Relaxed structures: P213 CoSi(111) on P63/m Ba4Ta2O9(0001)

2 cells of CoSi(111) on 2 of Ba4Ta2O9(0001), with [10-1] along [11-20]; the film is strained by −1.9% and −1.9% in the plane and +1.6% along its normal. The learned potential PET-MAD placed the film on the substrate, for up to three pairs of terminations. DFT then relaxed up to 6 Å on each side of the interface, with the rest of the substrate held and the rest of the film rigid, and the same atoms of each slab alone.

The interface (24 Ba, 40 Co, 54 O, 40 Si and 12 Ta atoms), relaxed in r2SCAN+rVV10:
170
Lattice="6.0695 0 0 0 10.5126 0 0 0 51.2" pbc="T T F"
Ba 0.036 10.47 6.649
O 2.014 10.033 7.966
O 5.711 1.758 8.134
O 4.799 9.132 8.127
O 1.551 4.026 8.185
O 4.758 4.54 8.216
O 2.607 7.179 8.161
Ba 0.042 6.808 8.48
Ba 3.032 1.915 8.607
Ta 6.051 3.471 8.99
Ta 3.088 8.76 8.969
Ba 3.043 5.264 10.307
O 1.602 8.309 10.433
O 1.175 2.469 10.498
O 4.607 2.931 10.511
O 0.258 5 10.47
O 4.215 7.766 10.464
O 3.35 10.291 10.468
Ba 6.066 0.001 10.564
Ta 0 3.504 11.96
Ta 3.035 8.761 11.96
Ba 3.035 1.752 12.408
Ba 0 7.008 12.408
O 5.654 1.862 12.805
O 1.63 3.966 12.805
O 4.855 4.685 12.805
O 2.619 7.118 12.805
O 4.665 9.222 12.805
O 1.82 9.941 12.805
Ba 0 0 14.579
Ba 3.035 5.256 14.579
O 4.249 0.571 16.353
O 1.405 1.291 16.353
O 3.45 3.394 16.353
O 1.214 5.827 16.353
O 4.439 6.547 16.353
O 0.415 8.651 16.353
Ba 0 3.504 16.75
Ba 3.035 8.761 16.75
Ta 3.035 1.752 17.197
Ta 0 7.008 17.197
Ba 0 0 18.683
O 2.745 0.235 18.683
O 4.494 2.26 18.683
O 1.866 2.762 18.683
Ba 3.035 5.256 18.683
O 5.779 5.491 18.683
O 1.459 7.516 18.683
O 4.9 8.018 18.683
Ta 3.035 1.752 20.169
Ta 0 7.008 20.169
Ba 0 3.504 20.617
Ba 3.035 8.761 20.617
O 4.249 0.571 21.013
O 1.405 1.291 21.013
O 3.45 3.394 21.013
O 1.214 5.827 21.013
O 4.439 6.547 21.013
O 0.415 8.651 21.013
Ba 0 0 22.787
Ba 3.035 5.256 22.787
O 5.654 1.862 24.561
O 1.63 3.966 24.561
O 4.855 4.685 24.561
O 2.619 7.118 24.561
O 4.665 9.222 24.561
O 1.82 9.941 24.561
Ba 3.035 1.752 24.958
Ba 0 7.008 24.958
Ta 6.063 3.509 25.4
Ta 3.043 8.754 25.393
O 4.589 2.967 26.825
Ba 2.986 5.12 26.846
O 1.49 8.215 26.826
Ba 6.017 0.058 26.919
O 1.128 2.444 26.852
O 0.281 4.996 26.87
O 4.171 7.787 26.955
O 3.273 10.196 27.03
Ta 5.999 3.349 28.338
Ta 2.734 8.649 28.322
Ba 5.893 6.952 28.852
O 2.429 6.915 29.008
O 5.533 1.725 29.089
O 4.811 4.619 29.128
O 1.455 9.687 29.126
O 1.6 3.763 29.159
Ba 2.905 1.484 29.251
O 4.138 9.019 29.88
Ba 2.961 5.148 30.671
Si 4.134 9.035 31.522
Si 0.033 3.512 32.157
Co 3.725 0.33 32.919
Co 4.615 7.256 32.948
Co 1.642 1.927 33.005
Co 3.961 2.957 33.048
Co 0.627 5.662 33.055
Co 0.853 8.195 33.06
Si 5.592 1.431 33.507
Si 1.589 10.26 33.504
Si 4.58 5.051 33.621
Si 2.53 6.751 33.578
Si 2.109 4.075 33.66
Si 5.182 9.356 33.701
Co 3.075 8.787 34.417
Co 0.043 3.517 34.487
Si 3.09 1.73 34.717
Si 0.026 7.026 34.732
Co 0.894 1.249 35.448
Co 4.612 0.139 35.472
Co 3.723 3.91 35.49
Co 1.567 5.399 35.485
Co 3.934 6.527 35.457
Co 0.696 9.171 35.478
Si 5.165 2.311 36.271
Si 1.567 3.292 36.273
Si 5.541 4.949 36.28
Si 2.125 7.575 36.258
Si 4.591 8.559 36.275
Si 2.513 10.206 36.254
Co 3.077 1.766 36.999
Co 0.04 7.028 37.005
Si 0.051 0.022 37.222
Si 3.078 5.276 37.224
Co 0.67 2.143 38.056
Co 4.605 3.661 38.053
Co 0.929 4.758 38.056
Co 3.704 7.4 38.056
Co 1.57 8.917 38.053
Co 3.964 10.015 38.056
Si 2.132 0.565 38.834
Si 4.589 1.554 38.841
Si 2.513 3.185 38.839
Si 5.167 5.821 38.834
Si 1.554 6.81 38.841
Si 5.548 8.441 38.839
Co 0.044 0.016 39.533
Co 3.078 5.272 39.533
Si 0.045 3.522 39.795
Si 3.079 8.778 39.795
Co 3.708 0.391 40.592
Co 1.572 1.911 40.591
Co 3.956 3.001 40.595
Co 0.673 5.647 40.592
Co 4.607 7.168 40.591
Co 0.921 8.257 40.595
Si 5.543 1.431 41.403
Si 2.138 4.07 41.401
Si 4.589 5.058 41.403
Si 2.509 6.688 41.403
Si 5.173 9.327 41.401
Si 1.554 10.315 41.403
Co 0.043 3.519 42.064
Co 3.078 8.776 42.064
Si 3.079 1.767 42.337
Si 0.044 7.023 42.337
Co 4.609 0.125 43.132
Co 0.89 1.263 43.133
Co 3.738 3.914 43.134
Co 1.574 5.381 43.132
Co 3.925 6.519 43.133
Co 0.703 9.17 43.134
Si 5.156 2.278 43.984
Si 1.599 3.308 43.98
Si 5.519 4.969 43.985
Si 2.121 7.534 43.984
Si 4.634 8.564 43.98
Si 2.484 10.226 43.985
Co 3.079 1.767 44.482
Co 0.044 7.023 44.482

The strained slab of P213 CoSi(111) alone (40 Co and 40 Si atoms), relaxed in r2SCAN+rVV10:
80
Lattice="6.0695 0 0 0 10.5126 0 0 0 25.6" pbc="T T F"
Si 0.098 3.477 6.594
Si 3.133 8.733 6.594
Co 3.712 0.368 7.481
Co 1.671 1.896 7.482
Co 4.014 2.899 7.477
Co 0.677 5.625 7.481
Co 4.705 7.152 7.482
Co 0.979 8.155 7.477
Si 5.637 1.387 7.993
Si 2.17 4.058 7.993
Si 4.623 4.976 7.992
Si 2.602 6.643 7.993
Si 5.205 9.314 7.993
Si 1.589 10.232 7.992
Co 0.097 3.474 8.921
Co 3.131 8.73 8.921
Si 3.132 1.722 9.181
Si 0.097 6.978 9.181
Co 4.665 0.087 9.913
Co 0.949 1.21 9.915
Co 3.779 3.867 9.911
Co 1.63 5.343 9.913
Co 3.984 6.466 9.915
Co 0.744 9.123 9.911
Si 5.214 2.265 10.713
Si 1.619 3.254 10.716
Si 5.595 4.901 10.715
Si 2.179 7.521 10.713
Si 4.654 8.51 10.716
Si 2.561 10.157 10.715
Co 3.129 1.721 11.445
Co 0.095 6.977 11.445
Si 3.132 5.224 11.664
Si 0.098 10.481 11.664
Co 0.722 2.096 12.501
Co 4.658 3.613 12.499
Co 0.982 4.711 12.502
Co 3.757 7.352 12.501
Co 1.623 8.869 12.499
Co 4.017 9.967 12.502
Si 2.185 0.517 13.28
Si 4.642 1.506 13.286
Si 2.566 3.137 13.284
Si 5.219 5.774 13.28
Si 1.607 6.763 13.286
Si 5.601 8.393 13.284
Co 3.131 5.225 13.979
Co 0.096 10.481 13.979
Si 0.097 3.474 14.241
Si 3.132 8.73 14.241
Co 3.761 0.343 15.038
Co 1.625 1.864 15.037
Co 4.009 2.953 15.04
Co 0.726 5.599 15.038
Co 4.659 7.12 15.037
Co 0.974 8.21 15.04
Si 5.596 1.384 15.849
Si 2.191 4.023 15.847
Si 4.642 5.011 15.848
Si 2.562 6.64 15.849
Si 5.225 9.279 15.847
Si 1.607 10.267 15.848
Co 0.096 3.472 16.509
Co 3.13 8.728 16.509
Si 3.131 1.719 16.783
Si 0.097 6.976 16.783
Co 4.662 0.077 17.577
Co 0.943 1.216 17.579
Co 3.791 3.866 17.579
Co 1.627 5.333 17.577
Co 3.978 6.472 17.579
Co 0.756 9.123 17.579
Si 5.208 2.23 18.43
Si 1.652 3.26 18.426
Si 5.572 4.922 18.43
Si 2.174 7.487 18.43
Si 4.686 8.517 18.426
Si 2.537 10.178 18.43
Co 3.132 1.719 18.927
Co 0.097 6.976 18.927

The interface (24 Ba, 40 Co, 54 O, 40 Si and 12 Ta atoms), relaxed in r2SCAN+rVV10:
170
Lattice="6.0695 0 0 0 10.5126 0 0 0 51.84" pbc="T T F"
Ba 0.036 10.47 6.818
O 2.014 10.033 8.135
O 5.711 1.758 8.303
O 2.607 7.179 8.33
O 4.799 9.132 8.297
O 1.551 4.026 8.354
O 4.758 4.54 8.385
Ba 0.042 6.808 8.649
Ba 3.032 1.915 8.777
Ta 3.088 8.76 9.138
Ta 6.051 3.471 9.16
Ba 3.043 5.264 10.477
O 0.258 5 10.639
O 4.215 7.766 10.633
O 1.602 8.309 10.603
O 3.35 10.291 10.637
Ba 6.066 0.001 10.734
O 1.175 2.469 10.667
O 4.607 2.931 10.68
Ta 0 3.504 12.13
Ta 3.035 8.761 12.13
Ba 3.035 1.752 12.577
Ba 0 7.008 12.577
O 5.654 1.862 12.974
O 1.63 3.966 12.974
O 4.855 4.685 12.974
O 2.619 7.118 12.974
O 4.665 9.222 12.974
O 1.82 9.941 12.974
Ba 0 0 14.748
Ba 3.035 5.256 14.748
O 4.249 0.571 16.522
O 1.405 1.291 16.522
O 3.45 3.394 16.522
O 1.214 5.827 16.522
O 4.439 6.547 16.522
O 0.415 8.651 16.522
Ba 0 3.504 16.919
Ba 3.035 8.761 16.919
Ta 3.035 1.752 17.366
Ta 0 7.008 17.366
Ba 0 0 18.852
O 2.745 0.235 18.852
O 4.494 2.26 18.852
O 1.866 2.762 18.852
Ba 3.035 5.256 18.852
O 5.779 5.491 18.852
O 1.459 7.516 18.852
O 4.9 8.018 18.852
Ta 3.035 1.752 20.338
Ta 0 7.008 20.338
Ba 0 3.504 20.786
Ba 3.035 8.761 20.786
O 4.249 0.571 21.183
O 1.405 1.291 21.183
O 3.45 3.394 21.183
O 1.214 5.827 21.183
O 4.439 6.547 21.183
O 0.415 8.651 21.183
Ba 0 0 22.957
Ba 3.035 5.256 22.957
O 5.654 1.862 24.731
O 1.63 3.966 24.731
O 4.855 4.685 24.731
O 2.619 7.118 24.731
O 4.665 9.222 24.731
O 1.82 9.941 24.731
Ba 3.035 1.752 25.128
Ba 0 7.008 25.128
Ta 0.002 3.503 25.579
Ta 3.034 8.764 25.564
O 0.322 5.022 27.046
Ba 3.033 5.258 26.976
O 4.207 7.75 27.045
O 1.567 8.217 27.02
O 1.157 2.479 27.062
O 4.63 3.038 27.1
O 3.295 10.263 27.069
Ba 6.067 0.008 27.214
Ta 3.015 8.752 28.547
Ta 0.037 3.483 28.56
Ba 0 7.188 28.997
Ba 3.058 1.555 29.133
O 1.753 3.858 29.339
O 2.649 7.034 29.334
O 1.708 9.814 29.335
O 5.629 1.919 29.419
O 4.575 9.293 29.393
O 5.041 4.792 29.471
Ba 3.079 5.201 30.818
Co 2.268 0.532 33.171
Co 4.513 1.6 33.167
Co 2.478 3 33.223
Co 5.318 5.793 33.227
Co 1.473 6.845 33.23
Co 5.51 8.254 33.178
Si 0.567 2.005 33.611
Si 1.571 9 33.607
Si 4.085 9.892 33.602
Si 4.62 3.732 33.674
Si 1.044 4.624 33.682
Si 3.603 7.284 33.669
Co 3.091 5.214 34.521
Co 0.049 10.468 34.492
Si 3.094 1.688 34.852
Si 0.046 6.984 34.875
Co 5.283 2.219 35.571
Co 1.551 3.35 35.594
Co 5.468 4.809 35.597
Co 2.246 7.477 35.592
Co 4.576 8.613 35.571
Co 2.433 10.064 35.565
Si 4.608 0.185 36.34
Si 1.009 1.152 36.339
Si 0.61 9.049 36.343
Si 3.648 3.78 36.352
Si 1.571 5.442 36.356
Si 4.043 6.413 36.358
Co 3.088 1.706 37.114
Co 0.051 6.968 37.123
Si 0.053 3.454 37.329
Si 3.087 8.724 37.324
Co 5.496 1.338 38.138
Co 2.201 3.978 38.145
Co 4.599 5.061 38.145
Co 2.462 6.598 38.145
Co 5.237 9.238 38.139
Co 1.561 10.321 38.138
Si 3.652 0.293 38.935
Si 1.577 1.924 38.937
Si 4.034 2.913 38.93
Si 0.618 5.549 38.935
Si 4.611 7.18 38.937
Si 0.999 8.169 38.93
Co 0.054 3.462 39.653
Co 3.089 8.718 39.653
Si 3.086 5.213 39.89
Si 0.051 10.469 39.89
Co 2.209 0.476 40.702
Co 4.595 1.567 40.698
Co 2.458 3.088 40.699
Co 5.244 5.732 40.702
Co 1.561 6.824 40.698
Co 5.493 8.344 40.699
Si 0.625 2.041 41.489
Si 4.606 3.676 41.489
Si 0.997 4.669 41.486
Si 3.66 7.298 41.489
Si 1.571 8.932 41.489
Si 4.032 9.926 41.486
Co 3.088 5.215 42.17
Co 0.053 10.472 42.17
Si 3.088 1.711 42.438
Si 0.053 6.967 42.438
Co 5.299 2.228 43.261
Co 1.537 3.368 43.255
Co 5.462 4.796 43.259
Co 2.264 7.484 43.261
Co 4.572 8.624 43.255
Co 2.428 10.052 43.259
Si 4.618 0.203 44.112
Si 1.016 1.142 44.116
Si 3.628 3.793 44.118
Si 1.583 5.459 44.112
Si 4.051 6.398 44.116
Si 0.593 9.049 44.118
Co 3.087 1.712 44.58
Co 0.053 6.968 44.58
Si 0.062 3.47 45.044
Si 3.096 8.727 45.044

The strained slab of P213 CoSi(111) alone (40 Co and 40 Si atoms), relaxed in r2SCAN+rVV10:
80
Lattice="6.0695 0 0 0 10.5126 0 0 0 25.6" pbc="T T F"
Co 2.268 0.531 6.863
Co 4.515 1.589 6.863
Co 2.475 3.006 6.862
Co 5.303 5.787 6.863
Co 1.48 6.845 6.863
Co 5.51 8.262 6.863
Si 0.57 2.012 7.303
Si 4.607 3.736 7.303
Si 1.047 4.634 7.304
Si 3.604 7.268 7.303
Si 1.572 8.992 7.303
Si 4.082 9.89 7.304
Co 3.086 5.213 8.173
Co 0.051 10.469 8.173
Si 3.086 1.708 8.52
Si 0.051 6.965 8.52
Co 5.281 2.221 9.242
Co 1.544 3.353 9.242
Co 5.467 4.807 9.242
Co 2.247 7.477 9.242
Co 4.579 8.609 9.242
Co 2.432 10.064 9.242
Si 4.605 0.185 10.009
Si 1.007 1.154 10.009
Si 3.645 3.786 10.008
Si 1.571 5.442 10.009
Si 4.042 6.41 10.009
Si 0.61 9.042 10.008
Co 3.086 1.709 10.777
Co 0.051 6.965 10.777
Si 0.052 3.461 10.987
Si 3.087 8.717 10.987
Co 5.495 1.34 11.802
Co 2.2 3.979 11.802
Co 4.596 5.062 11.802
Co 2.46 6.596 11.802
Co 5.235 9.236 11.802
Co 1.562 10.319 11.802
Si 3.651 0.293 12.596
Si 1.575 1.923 12.598
Si 4.032 2.912 12.591
Si 0.616 5.549 12.596
Si 4.61 7.18 12.598
Si 0.998 8.168 12.591
Co 0.053 3.462 13.314
Co 3.087 8.718 13.314
Si 3.085 5.212 13.551
Si 0.05 10.469 13.551
Co 2.208 0.475 14.363
Co 4.594 1.567 14.359
Co 2.457 3.087 14.36
Co 5.243 5.732 14.363
Co 1.559 6.823 14.359
Co 5.492 8.344 14.36
Si 0.624 2.041 15.15
Si 0.996 4.669 15.147
Si 3.658 7.297 15.15
Si 4.03 9.925 15.147
Si 4.604 3.675 15.151
Si 1.57 8.932 15.151
Co 3.087 5.215 15.831
Co 0.052 10.471 15.831
Si 3.087 1.71 16.099
Si 0.052 6.967 16.099
Co 5.298 2.227 16.922
Co 1.535 3.367 16.916
Co 5.461 4.795 16.92
Co 2.263 7.484 16.922
Co 4.57 8.624 16.916
Co 2.426 10.052 16.92
Si 4.617 0.202 17.773
Si 1.015 1.142 17.777
Si 3.627 3.792 17.779
Si 1.582 5.459 17.773
Si 4.049 6.398 17.777
Si 0.592 9.049 17.779
Co 3.086 1.712 18.241
Co 0.052 6.968 18.241
Si 0.06 3.47 18.705
Si 3.095 8.726 18.705
